Relaxed structures from a DFT study of H on O's site in a stack of amorphous HfO2 between Ti3AlC(001) electrodes

They can include metastable forms and reference structures, such as a clean host or a free molecule. Learned potentials proposed many of the starting structures, and made any amorphous part.

A periodic cell (Al24C16HHf63O125Ti56, net moment 0.8 μB), relaxed in r2SCAN:
285
Lattice="11.7866 0 0 0 11.7866 0 0.6227 -0.4848 26.7096" pbc="T T T"
Al 10.182 2.44 0.03
Ti 1.806 8.112 0.004
Al 7.426 11.061 0.022
Al 4.381 2.118 0.075
Al 1.632 10.843 0.065
Al 7.399 5.119 0.233
Al 4.539 7.971 0.173
Ti 0.054 6.648 1.816
Ti 8.942 9.572 1.78
Ti 8.924 0.788 1.936
Ti 0.051 3.687 1.931
Ti 2.974 3.655 1.871
Ti 8.968 6.684 1.935
Ti 5.935 0.696 1.961
C 1.53 2.175 1.995
C 4.477 5.107 2.04
C 10.364 5.169 1.96
Ti 2.967 6.53 2.03
C 7.46 8.088 1.968
Ti 0.095 9.58 1.981
Ti 5.989 9.553 2.011
C 4.472 10.99 1.989
C 10.38 11.047 1.989
Ti 2.979 0.659 2.055
C 7.405 2.198 2.075
Ti 5.911 3.615 2.15
Ti 8.873 3.701 2.122
C 1.543 8.067 2.077
Ti 0.064 0.716 2.207
Ti 5.981 6.587 2.2
Ti 3.064 9.478 2.202
Al 10.397 8.097 4.049
Al 4.468 2.15 4.118
Ti 7.393 2.057 4.149
Al 10.348 2.222 4.106
Ti 1.582 2.314 4.076
Ti 4.341 5.02 4.125
Al 1.513 5.108 4.099
Al 7.46 5.11 4.107
Ti 10.505 5.213 4.067
Ti 1.442 7.919 4.123
Al 4.498 8.042 4.101
Ti 7.534 8.206 4.053
Al 1.529 11.011 4.106
Al 7.436 11.042 4.084
Ti 10.254 10.998 4.08
Ti 4.609 11.071 4.1
Ti 5.967 6.587 5.989
Ti 3.049 9.506 6.026
Ti 2.993 0.691 6.143
Ti 11.777 0.785 6.078
C 1.526 2.183 6.114
C 10.377 5.154 6.134
Ti 8.912 6.627 6.065
C 7.419 8.078 6.136
Ti 11.839 9.564 6.109
C 7.406 2.167 6.233
Ti 5.951 3.626 6.182
Ti 8.941 3.613 6.17
C 4.491 5.107 6.217
Ti 2.979 6.533 6.199
C 1.544 8.079 6.194
Ti 5.989 9.579 6.198
Ti 8.893 9.569 6.177
C 4.472 11.001 6.193
C 10.368 11.054 6.162
Ti 3.072 3.574 6.345
Ti 11.88 3.704 6.312
Ti 5.922 0.695 6.353
Ti 8.852 0.684 6.351
Ti 11.863 6.613 6.38
Al 7.442 5.197 7.981
Al 4.558 7.914 7.974
Al 10.296 8.107 8.026
Al 1.477 11.069 7.965
Al 1.678 5.107 8.1
Al 4.408 2.006 8.232
Ti 1.507 2.073 8.169
Al 10.371 2.236 8.22
Ti 10.175 5.203 8.201
Ti 7.46 8.002 8.242
Ti 1.788 8.461 8.212
Al 7.367 10.969 8.218
Ti 7.387 2.37 8.321
Ti 4.827 5.025 8.316
Ti 4.194 10.867 8.296
Ti 10.351 10.919 8.275
O 1.625 5.31 9.922
Hf 11.933 6.923 9.931
O 4.036 1.193 9.95
H 6.607 11.329 10.017
O 1.235 2.268 10.094
O 10.508 2.653 10.071
O 10.642 5.339 10.107
O 4.242 10.129 10.138
Hf 3.376 6.589 10.211
O 7.297 2.408 10.32
O 7.43 7.974 10.304
O 10.263 10.788 10.254
O 4.673 4.951 10.617
O 1.866 8.08 10.592
Hf 6.543 6.133 10.78
Hf 9.32 8.994 10.751
O 1.341 -0.178 10.94
Hf 11.235 0.709 10.872
Hf 12.037 3.977 10.867
Hf 6.022 9.556 10.984
Hf 5.858 1.14 11.085
O 4.985 7.557 11.144
Hf 2.502 9.989 11.162
O 8.279 5.269 11.44
O 10.917 7.933 11.381
Hf 2.639 1.609 11.457
Hf 8.725 3.185 11.644
O 9.497 1.338 11.824
O 8.034 10.181 11.87
O 0.393 5.891 11.988
O 4.507 2.439 12.134
O 2.12 3.617 12.132
O 5.399 11.187 12.128
O 10.576 3.984 12.399
Hf 10.054 6.105 12.431
O 8.759 7.716 12.535
O 0.769 1.624 12.589
O 3.074 6.341 12.592
O 2.966 -0.042 12.728
O 7.094 1.077 12.694
Hf 4.079 4.363 12.658
O 10.959 11.427 12.704
O 3.644 9.205 12.752
O 1.106 9.558 12.803
O 6.193 8.72 12.871
Hf 8.914 -0.137 13.021
O 5.737 5.662 12.973
Hf 1.124 7.534 12.967
O 7.592 3.489 13.267
Hf 4.634 7.557 13.439
Hf 1.002 11.474 13.535
Hf 4.575 10.843 13.948
O 11.185 7.082 13.986
Hf 7.85 8.731 13.955
Hf 1.035 3.109 14.058
O 9.519 9.96 14.214
O 9.124 5.58 14.338
Hf 6.772 1.902 14.511
O 2.967 4.024 14.488
O 6.847 10.62 14.537
O 8.702 1.054 14.62
Hf 7.043 5.028 14.57
O 5.439 3.537 14.716
O 4.838 0.979 14.755
O 11.241 2.316 14.8
O 2.01 7.614 14.776
O 6.855 7.215 14.911
O 2.056 1.584 15.003
O 4.66 8.998 15.123
O 2.721 10.744 15.193
O 0.704 4.95 15.262
O 4.299 6.553 15.332
O 11.991 11.111 15.356
Hf 10.661 5.922 15.647
Hf 3.815 2.55 15.765
O 7.954 3.246 15.762
Hf 2.551 5.698 15.882
Hf 10.566 9.806 15.909
Hf 9.809 1.998 16.031
Hf 2.835 8.901 16.099
O 8.58 8.978 16.312
Hf 7.55 10.848 16.418
O 9.555 -0.276 16.531
O 6.789 0.93 16.473
O 10.236 4.027 16.592
O 6.628 5.292 16.616
O 11.124 7.857 16.616
Hf 5.78 7.511 16.685
Hf 1.673 0.08 16.807
O 3.471 4.333 16.987
O 9.188 6.299 17.033
O 6.166 9.663 17.231
O 1.397 9.824 17.294
O 11.521 1.053 17.363
O 2.254 2.061 17.427
Hf 8.395 4.466 17.395
O 2.008 7.099 17.352
O 4.918 2.385 17.592
O 3.66 -0.189 17.673
O 3.98 8.684 17.828
O 8.966 1.923 18.008
O 4.741 6.37 17.97
Hf 9.106 8.016 18.121
O 10.439 9.769 18.115
O 7.125 7.407 18.28
Hf 6.902 1.507 18.373
Hf 5.01 4.404 18.412
Hf 0.473 8.361 18.386
O 7.868 11.426 18.489
Hf 9.908 0.027 18.583
Hf 0.566 2.431 18.712
O 6.99 3.547 18.685
Hf 4.941 10.332 18.713
Hf 3.523 1.461 19.048
O 1.645 0.305 19.134
O 11.803 4.295 19.086
O 8.939 4.977 19.301
Hf 3.325 7.123 19.271
O 10.718 7.253 19.366
O 5.44 0.5 19.49
O 10.875 1.557 19.82
O 3.52 5.191 19.793
O 1.471 7.449 19.89
O 2.047 2.744 20.003
O 8.504 8.565 19.995
O 4.796 2.985 20.096
O 6.079 5.353 20.124
O 12.248 9.703 20.052
Hf 10.669 5.339 20.226
O 6.205 9.585 20.185
Hf 6.74 7.386 20.297
O 3.574 9.973 20.263
O 9.367 -0.365 20.64
O 7.649 1.927 20.719
Hf 7.648 4.093 20.667
O 4.69 7.622 20.688
Hf 1.853 10.982 20.93
O 3.453 0.877 21.116
Hf 9.624 1.539 21.327
O 9.666 3.686 21.425
O 8.069 6.12 21.427
Hf 8.03 10.016 21.359
Hf 11.627 8.344 21.483
Hf 5.363 1.522 21.581
Hf 4.521 4.789 21.551
O 0.836 0.741 21.81
O 11.31 6.226 21.9
Hf 4.826 9.459 21.928
Hf 1.911 2.446 21.981
O 6.181 11.318 22.067
O 6.271 3.491 22.208
O 6.867 8.398 22.263
O 9.828 8.878 22.26
O 3.731 3.137 22.499
O 0.575 3.835 22.601
O 3.047 5.642 22.625
O 1.363 7.706 22.562
O 0.652 10.1 22.595
O 5.66 6.039 22.834
O 3.201 10.557 22.752
O 10.508 1.659 23.085
Hf 7.511 6.603 23.3
O 8.355 10.687 23.283
Hf 1.113 5.82 23.405
O 4.022 8.256 23.355
Hf 10.406 3.808 23.558
O 5.132 1.343 23.655
O 8.405 4.626 23.66
Hf 12.081 0.21 23.769
O 2.168 1.521 23.891
Hf 2.079 9.012 23.914
Hf 6.881 -0.095 24.181
Hf 6.84 3.498 24.283
Hf 4.152 6.431 24.295
Hf 9.679 9.254 24.282
Hf 3.653 -0.031 24.595
O 7.719 1.743 24.602
O 4.987 4.436 24.645
O 11.286 5.305 24.581
O 5.296 10.522 24.57
Hf 3.553 2.98 24.715
O 8.434 7.678 24.683
O 11.371 8.242 24.746
O 10.692 10.918 24.674
O 2.192 7.083 24.802
O 2.234 4.524 24.856
O 1.734 10.883 24.9
O 10.339 3.078 25.361
O 11.95 1.018 25.676
Ti 10.923 4.676 26.541
Al 11.215 7.76 26.521
Ti 7.893 7.475 26.591
Ti 5.147 10.262 26.603
Ti 11.117 10.982 26.649
Ti 1.82 1.512 26.661
Ti 7.939 1.788 26.698
Al 2.096 4.598 26.701
Ti 5.383 4.692 26.676

A periodic cell (Al24C16HHf63O125Ti56, net moment 0.8 μB), relaxed in r2SCAN:
285
Lattice="11.7866 0 0 0 11.7866 0 0.6227 -0.4848 26.7096" pbc="T T T"
Al 10.187 2.441 0.033
Ti 1.809 8.114 0.006
Al 7.43 11.064 0.018
Al 4.384 2.12 0.076
Al 1.634 10.845 0.068
Al 7.402 5.123 0.237
Al 4.54 7.972 0.175
Ti 0.057 6.649 1.816
Ti 8.942 9.576 1.776
Ti 8.926 0.79 1.936
Ti 0.052 3.689 1.934
Ti 2.975 3.658 1.87
Ti 8.971 6.69 1.941
Ti 5.937 0.696 1.956
C 1.531 2.176 1.996
C 4.479 5.11 2.04
C 10.366 5.171 1.962
Ti 2.968 6.532 2.031
C 7.461 8.091 1.971
Ti 0.094 9.579 1.984
Ti 5.991 9.556 2.008
C 4.473 10.992 1.991
C 10.381 11.049 1.994
Ti 2.983 0.661 2.058
C 7.406 2.199 2.072
Ti 8.875 3.704 2.127
C 1.544 8.069 2.08
Ti 0.067 0.715 2.214
Ti 5.912 3.617 2.151
Ti 5.983 6.591 2.204
Ti 3.064 9.481 2.207
Ti 7.392 2.053 4.146
Al 4.469 2.15 4.115
Al 10.349 2.224 4.103
Ti 1.586 2.318 4.076
Ti 4.338 5.021 4.124
Al 1.514 5.11 4.1
Al 7.463 5.113 4.107
Ti 10.511 5.221 4.069
Ti 1.439 7.919 4.126
Al 4.501 8.046 4.104
Al 10.394 8.102 4.054
Ti 7.537 8.227 4.058
Al 1.529 11.009 4.108
Al 7.436 11.042 4.092
Ti 10.241 10.99 4.084
Ti 4.617 11.07 4.102
Ti 5.968 6.588 5.986
Ti 3.047 9.506 6.027
Ti 2.997 0.695 6.139
Ti 11.781 0.782 6.061
C 1.526 2.184 6.113
C 10.379 5.154 6.137
Ti 8.919 6.635 6.063
C 7.419 8.085 6.132
Ti 11.831 9.556 6.117
C 7.408 2.171 6.226
Ti 5.947 3.623 6.174
Ti 8.942 3.616 6.161
C 4.492 5.106 6.215
Ti 2.98 6.533 6.2
C 1.544 8.079 6.199
Ti 5.987 9.583 6.23
Ti 8.88 9.586 6.244
C 4.469 10.999 6.193
C 10.368 11.056 6.163
Ti 5.921 0.698 6.346
Ti 8.86 0.696 6.349
Ti 3.07 3.576 6.343
Ti 11.88 3.702 6.311
Ti 11.866 6.611 6.387
Al 7.446 5.191 7.966
Al 4.553 7.909 7.978
Al 10.301 8.096 8.047
Al 1.478 11.066 7.959
Al 1.681 5.102 8.103
Al 4.408 2.011 8.226
Ti 1.504 2.062 8.167
Al 10.376 2.231 8.22
Ti 10.171 5.202 8.205
Ti 7.435 7.935 8.224
Ti 1.787 8.457 8.219
Al 7.342 11.035 8.209
Ti 7.392 2.379 8.311
Ti 4.837 5.034 8.314
Ti 4.188 10.876 8.298
Ti 10.381 10.938 8.277
O 4.044 1.171 9.941
O 1.629 5.297 9.925
Hf 11.933 6.911 9.937
H 6.692 11.25 9.998
O 1.24 2.253 10.095
O 10.514 2.645 10.068
O 10.646 5.327 10.112
O 4.253 10.135 10.143
Hf 3.377 6.576 10.206
O 7.302 2.415 10.31
O 7.423 8.023 10.276
O 10.247 10.775 10.251
O 4.705 4.951 10.617
O 1.868 8.066 10.592
Hf 6.553 6.135 10.777
Hf 9.344 8.969 10.759
Hf 11.243 0.7 10.859
Hf 12.036 3.96 10.866
O 1.349 -0.187 10.958
Hf 5.984 9.51 11.041
Hf 5.873 1.129 11.058
Hf 2.502 9.976 11.148
O 4.992 7.547 11.153
O 8.279 5.247 11.431
O 10.94 7.926 11.411
Hf 2.653 1.602 11.453
Hf 8.71 3.155 11.664
O 9.511 1.318 11.813
O 8.044 10.148 11.895
O 0.392 5.862 11.998
O 4.539 2.434 12.109
O 2.144 3.605 12.127
O 5.437 11.191 12.123
O 10.566 3.962 12.398
Hf 10.052 6.072 12.438
O 8.754 7.686 12.523
O 0.782 1.622 12.592
Hf 4.093 4.355 12.647
O 3.078 6.332 12.582
O 2.989 -0.037 12.728
O 7.122 1.098 12.668
O 3.691 9.222 12.721
O 10.973 11.411 12.696
O 1.136 9.546 12.806
O 6.198 8.689 12.905
Hf 8.931 -0.154 13.016
O 5.735 5.666 12.994
Hf 1.107 7.52 12.963
O 7.586 3.5 13.28
Hf 4.613 7.543 13.453
Hf 1.018 11.468 13.525
Hf 4.584 10.845 13.946
O 11.186 7.07 13.993
Hf 7.876 8.716 13.96
Hf 1.054 3.103 14.06
O 9.543 9.944 14.214
O 9.133 5.566 14.344
Hf 6.787 1.897 14.504
O 2.984 4.022 14.485
O 6.867 10.613 14.533
O 8.717 1.05 14.608
Hf 7.04 5.028 14.593
O 4.855 0.975 14.747
O 5.451 3.527 14.731
O 11.256 2.321 14.803
O 2.044 7.612 14.753
O 6.888 7.206 14.942
O 2.072 1.582 15.007
O 4.659 8.995 15.122
O 2.731 10.743 15.187
O 0.718 4.948 15.265
O 4.319 6.543 15.337
O 12 11.117 15.346
Hf 10.668 5.911 15.655
Hf 3.833 2.549 15.767
O 7.968 3.237 15.766
Hf 2.563 5.694 15.883
Hf 10.583 9.807 15.915
Hf 9.82 1.99 16.028
Hf 2.836 8.902 16.1
O 8.594 8.979 16.314
Hf 7.56 10.844 16.417
O 9.564 -0.276 16.529
O 6.801 0.926 16.468
O 10.251 4.02 16.6
O 6.626 5.267 16.643
O 11.128 7.851 16.62
Hf 5.786 7.518 16.691
Hf 1.68 0.086 16.803
O 3.484 4.331 16.987
O 9.19 6.289 17.035
O 6.17 9.663 17.229
O 2.013 7.102 17.341
O 1.391 9.826 17.284
O 11.529 1.051 17.363
O 2.26 2.064 17.43
Hf 8.41 4.45 17.406
O 4.931 2.384 17.592
O 3.666 -0.187 17.669
O 3.981 8.689 17.828
O 8.974 1.923 18.006
O 4.746 6.375 17.971
Hf 9.114 8.01 18.12
O 10.447 9.768 18.117
O 7.132 7.408 18.28
Hf 6.909 1.502 18.37
Hf 5.03 4.409 18.407
Hf 0.479 8.36 18.389
O 7.876 11.424 18.488
Hf 9.916 0.026 18.585
Hf 0.572 2.432 18.713
O 7.003 3.538 18.697
Hf 4.946 10.334 18.715
Hf 3.528 1.466 19.049
O 1.653 0.305 19.135
O 11.811 4.296 19.089
O 8.947 4.977 19.307
Hf 3.334 7.124 19.274
O 10.725 7.251 19.365
O 5.446 0.5 19.488
O 10.88 1.558 19.82
O 3.53 5.192 19.79
O 1.478 7.445 19.887
O 2.051 2.745 20.005
O 8.512 8.564 19.995
O 4.801 2.986 20.096
O 6.088 5.353 20.122
O 0.471 9.702 20.053
Hf 10.677 5.338 20.232
O 6.212 9.585 20.183
Hf 6.748 7.386 20.299
O 3.581 9.975 20.263
O 9.377 -0.367 20.639
O 7.658 1.923 20.731
Hf 7.656 4.092 20.675
O 4.698 7.623 20.688
Hf 1.86 10.984 20.931
O 3.459 0.878 21.115
Hf 9.632 1.537 21.33
O 9.674 3.684 21.428
O 8.075 6.121 21.43
Hf 8.038 10.015 21.359
Hf 4.526 4.789 21.549
Hf 11.632 8.348 21.488
Hf 5.369 1.523 21.583
O 0.841 0.742 21.811
O 11.315 6.231 21.903
Hf 4.834 9.462 21.928
Hf 1.915 2.448 21.983
O 6.184 11.316 22.068
O 6.274 3.492 22.209
O 6.874 8.4 22.263
O 9.832 8.882 22.263
O 3.735 3.138 22.5
O 0.578 3.837 22.601
O 3.051 5.643 22.625
O 1.37 7.708 22.562
O 0.658 10.101 22.596
O 5.665 6.04 22.832
O 3.208 10.558 22.752
O 10.515 1.658 23.089
Hf 7.516 6.602 23.304
O 8.361 10.693 23.281
Hf 1.118 5.822 23.407
O 4.03 8.258 23.355
Hf 10.41 3.807 23.562
O 5.137 1.345 23.656
O 8.409 4.625 23.659
Hf 12.087 0.21 23.772
O 2.172 1.523 23.892
Hf 2.088 9.014 23.914
Hf 6.886 -0.093 24.182
Hf 6.842 3.5 24.285
Hf 4.158 6.433 24.295
Hf 9.68 9.258 24.286
Hf 3.658 -0.028 24.597
O 7.722 1.745 24.602
O 4.989 4.438 24.646
O 11.29 5.304 24.582
O 5.301 10.524 24.572
Hf 3.556 2.982 24.717
O 8.435 7.68 24.686
O 11.37 8.24 24.746
O 10.699 10.918 24.677
O 2.198 7.085 24.803
O 2.235 4.524 24.857
O 1.74 10.883 24.901
O 10.341 3.077 25.364
O 11.955 1.019 25.678
Ti 10.923 4.676 26.544
Al 11.218 7.762 26.521
Ti 7.894 7.474 26.593
Ti 5.147 10.262 26.604
Ti 1.824 1.513 26.664
Ti 7.945 1.795 26.697
Al 2.097 4.599 26.701
Ti 5.387 4.696 26.677
Ti 11.12 10.983 26.653

A periodic cell (Al24C16HHf63O125Ti56, net moment 0.9 μB), relaxed in r2SCAN:
285
Lattice="11.7866 0 0 0 11.7866 0 0.6227 -0.4848 26.7096" pbc="T T T"
Ti 7.307 2.245 0.003
Al 10.174 2.421 0.033
Al 1.471 5.067 -0.002
Ti 1.798 8.097 0.006
Al 7.423 11.044 0.033
Al 4.377 2.096 0.079
Al 1.625 10.832 0.065
Al 7.395 5.097 0.233
Al 4.533 7.952 0.177
Ti 0.048 6.624 1.821
Ti 8.932 9.551 1.792
Ti 2.966 3.634 1.875
Ti 11.828 3.666 1.94
Ti 8.963 6.664 1.93
Ti 2.969 0.639 2.049
Ti 5.928 0.676 1.976
Ti 8.919 0.769 1.951
C 1.52 2.155 1.997
C 4.468 5.084 2.043
C 10.357 5.147 1.966
Ti 2.962 6.512 2.036
C 7.451 8.064 1.969
Ti 5.98 9.529 2.022
Ti 0.086 9.559 1.976
C 4.464 10.969 1.976
C 10.37 11.025 1.996
C 7.399 2.176 2.091
Ti 5.903 3.591 2.146
Ti 8.865 3.681 2.122
C 1.534 8.046 2.079
Ti 0.054 0.696 2.207
Ti 5.978 6.558 2.2
Ti 3.052 9.459 2.197
Al 4.458 2.128 4.12
Al 10.338 2.2 4.121
Ti 1.571 2.284 4.079
Ti 4.341 4.989 4.127
Al 1.502 5.083 4.103
Al 7.451 5.077 4.116
Ti 10.486 5.189 4.074
Ti 1.425 7.902 4.123
Al 4.484 8.009 4.097
Al 10.385 8.073 4.059
Ti 7.533 8.164 4.051
Al 1.514 10.99 4.105
Ti 4.579 11.044 4.084
Al 7.426 11.017 4.083
Ti 10.249 10.971 4.09
Ti 7.396 2.054 4.168
Ti 5.961 6.545 5.985
Ti 3.025 9.484 6.008
Ti 2.987 0.669 6.135
Ti 11.768 0.759 6.094
C 1.516 2.161 6.117
C 10.359 5.122 6.143
Ti 8.899 6.596 6.079
C 7.405 8.036 6.133
Ti 5.973 9.535 6.147
Ti 11.83 9.542 6.121
Ti 5.934 3.582 6.218
Ti 8.929 3.57 6.213
C 4.483 5.075 6.22
Ti 2.972 6.509 6.192
C 1.53 8.049 6.194
Ti 8.862 9.552 6.19
C 4.457 10.962 6.179
C 10.352 11.028 6.177
Ti 5.914 0.645 6.287
Ti 8.828 0.643 6.345
C 7.387 2.139 6.281
Ti 3.062 3.549 6.348
Ti 11.866 3.678 6.318
Ti 11.845 6.591 6.379
Al 7.427 5.16 8.009
Al 4.559 7.891 7.953
Al 10.27 8.088 8.026
Al 1.492 11.052 7.974
Al 1.665 5.095 8.099
Al 4.417 1.95 8.226
Ti 1.506 2.059 8.17
Al 10.353 2.22 8.241
Ti 10.169 5.185 8.214
Ti 7.431 8.015 8.236
Ti 1.785 8.443 8.204
Ti 4.799 4.991 8.323
Ti 4.252 10.8 8.277
Al 7.295 10.949 8.289
Ti 10.356 10.891 8.28
Ti 7.329 2.151 8.437
H 6.885 0.617 9.5
O 1.623 5.319 9.919
Hf 11.92 6.93 9.932
O 4.053 1.19 9.959
O 1.25 2.283 10.091
O 10.53 2.654 10.079
O 10.639 5.341 10.114
O 4.227 10.074 10.12
Hf 3.364 6.606 10.185
O 7.426 7.956 10.306
O 10.27 10.78 10.25
O 7.239 2.729 10.423
O 4.66 4.96 10.59
O 1.856 8.094 10.562
Hf 6.563 6.1 10.776
Hf 9.297 8.999 10.76
O 1.341 -0.156 10.948
Hf 11.23 0.713 10.872
Hf 12.035 3.983 10.874
Hf 5.966 9.471 10.982
Hf 5.888 1.271 11.086
Hf 2.487 10.002 11.13
O 5.001 7.524 11.157
Hf 2.653 1.626 11.442
O 10.907 7.949 11.382
O 8.299 5.294 11.481
Hf 8.714 3.196 11.725
O 9.473 1.325 11.784
O 8.043 10.184 11.886
O 0.394 5.918 11.979
O 5.484 11.215 12.001
O 4.5 2.506 12.121
O 2.097 3.65 12.126
O 10.604 4 12.426
Hf 10.061 6.118 12.45
O 8.763 7.728 12.547
O 0.794 1.637 12.598
Hf 4.028 4.424 12.602
O 3.057 6.383 12.578
O 3.008 -0.024 12.701
O 7.123 1.137 12.695
O 3.695 9.241 12.698
O 10.971 11.456 12.711
O 1.134 9.574 12.79
O 6.197 8.733 12.898
Hf 8.919 -0.131 13.024
O 5.708 5.659 13.006
Hf 1.118 7.551 12.967
O 7.599 3.527 13.339
Hf 4.632 7.572 13.453
Hf 1.033 11.493 13.528
Hf 4.625 10.864 13.868
O 11.199 7.099 13.999
Hf 7.87 8.743 13.967
Hf 1.056 3.125 14.064
O 9.545 9.965 14.214
O 9.136 5.6 14.364
Hf 6.8 1.913 14.544
O 3.003 4.042 14.477
O 6.889 10.658 14.516
O 8.736 1.075 14.622
Hf 7.03 5.049 14.61
O 4.866 0.982 14.721
O 11.264 2.342 14.813
O 5.489 3.527 14.831
O 2.044 7.642 14.759
O 6.867 7.227 14.929
O 2.08 1.597 15.003
O 4.676 9.037 15.093
O 2.742 10.765 15.163
O 0.729 4.97 15.263
O 12.01 11.128 15.345
O 4.314 6.587 15.35
Hf 10.677 5.93 15.662
Hf 3.852 2.563 15.763
O 7.991 3.24 15.809
Hf 2.571 5.712 15.892
Hf 10.589 9.819 15.907
Hf 9.835 2.009 16.047
Hf 2.863 8.931 16.081
O 8.598 8.988 16.311
Hf 7.57 10.858 16.419
O 9.573 -0.269 16.534
O 6.799 0.933 16.485
O 10.269 4.041 16.619
O 11.14 7.867 16.621
O 6.646 5.302 16.654
Hf 5.796 7.532 16.703
Hf 1.696 0.097 16.793
O 3.489 4.343 16.988
O 9.208 6.308 17.051
O 6.182 9.673 17.225
O 2.022 7.111 17.349
O 1.414 9.838 17.28
O 11.539 1.057 17.368
O 2.268 2.07 17.434
Hf 8.421 4.472 17.415
O 4.932 2.39 17.605
O 3.677 -0.184 17.669
O 4.002 8.693 17.817
O 8.989 1.917 18.029
O 4.758 6.38 17.979
Hf 9.126 8.028 18.127
O 10.458 9.775 18.117
O 7.141 7.423 18.288
Hf 6.922 1.51 18.386
Hf 5.033 4.412 18.414
Hf 0.495 8.374 18.381
O 7.884 11.424 18.49
Hf 9.927 0.029 18.59
Hf 0.585 2.433 18.719
O 7.011 3.548 18.7
Hf 4.958 10.34 18.715
O 1.666 0.311 19.14
Hf 3.537 1.468 19.051
O 11.822 4.296 19.099
O 8.951 4.987 19.32
Hf 3.342 7.131 19.273
O 10.74 7.261 19.37
O 5.455 0.504 19.495
O 10.898 1.552 19.83
O 3.533 5.198 19.792
O 1.488 7.46 19.89
O 2.062 2.747 20.014
O 8.523 8.563 20.006
O 0.478 9.712 20.05
O 4.807 2.99 20.104
O 6.091 5.354 20.131
Hf 10.685 5.345 20.231
O 6.221 9.587 20.187
Hf 6.755 7.386 20.304
O 3.591 9.974 20.259
O 9.378 -0.366 20.644
O 7.66 1.924 20.729
Hf 7.659 4.093 20.682
O 4.705 7.627 20.691
Hf 1.871 10.986 20.929
O 3.466 0.876 21.12
Hf 9.638 1.539 21.329
O 9.678 3.683 21.431
O 8.076 6.119 21.441
Hf 8.044 10.015 21.364
Hf 11.644 8.347 21.478
Hf 5.374 1.521 21.587
Hf 4.524 4.784 21.552
O 0.849 0.736 21.818
O 11.321 6.227 21.906
Hf 4.842 9.458 21.931
Hf 1.917 2.443 21.99
O 6.193 11.316 22.071
O 6.278 3.488 22.216
O 6.876 8.395 22.268
O 9.845 8.879 22.261
O 3.738 3.131 22.508
O 0.578 3.83 22.608
O 3.047 5.633 22.627
O 1.372 7.702 22.563
O 0.667 10.094 22.596
O 5.658 6.033 22.837
O 3.215 10.553 22.751
O 10.515 1.647 23.09
Hf 7.508 6.59 23.311
O 8.36 10.675 23.292
Hf 1.114 5.817 23.411
O 4.033 8.248 23.356
Hf 10.41 3.799 23.565
O 5.144 1.339 23.662
O 8.405 4.611 23.666
Hf 12.088 0.196 23.774
O 2.171 1.516 23.904
Hf 2.1 9.007 23.907
Hf 6.885 -0.106 24.185
Hf 6.843 3.479 24.292
Hf 4.153 6.419 24.297
Hf 9.685 9.234 24.282
Hf 3.663 -0.035 24.603
O 7.725 1.727 24.616
O 4.992 4.425 24.65
O 11.287 5.294 24.586
O 5.299 10.506 24.563
Hf 3.555 2.974 24.723
O 8.43 7.669 24.689
O 10.703 10.895 24.676
O 2.196 7.079 24.802
O 11.359 8.209 24.754
O 2.238 4.519 24.862
O 1.747 10.871 24.901
O 10.347 3.065 25.364
O 11.944 0.998 25.682
Ti 10.925 4.657 26.545
Al 11.204 7.733 26.527
Ti 7.885 7.458 26.596
Ti 5.155 10.245 26.598
Ti 1.815 1.501 26.663
Ti 5.378 4.679 26.681
Ti 11.102 10.961 26.655
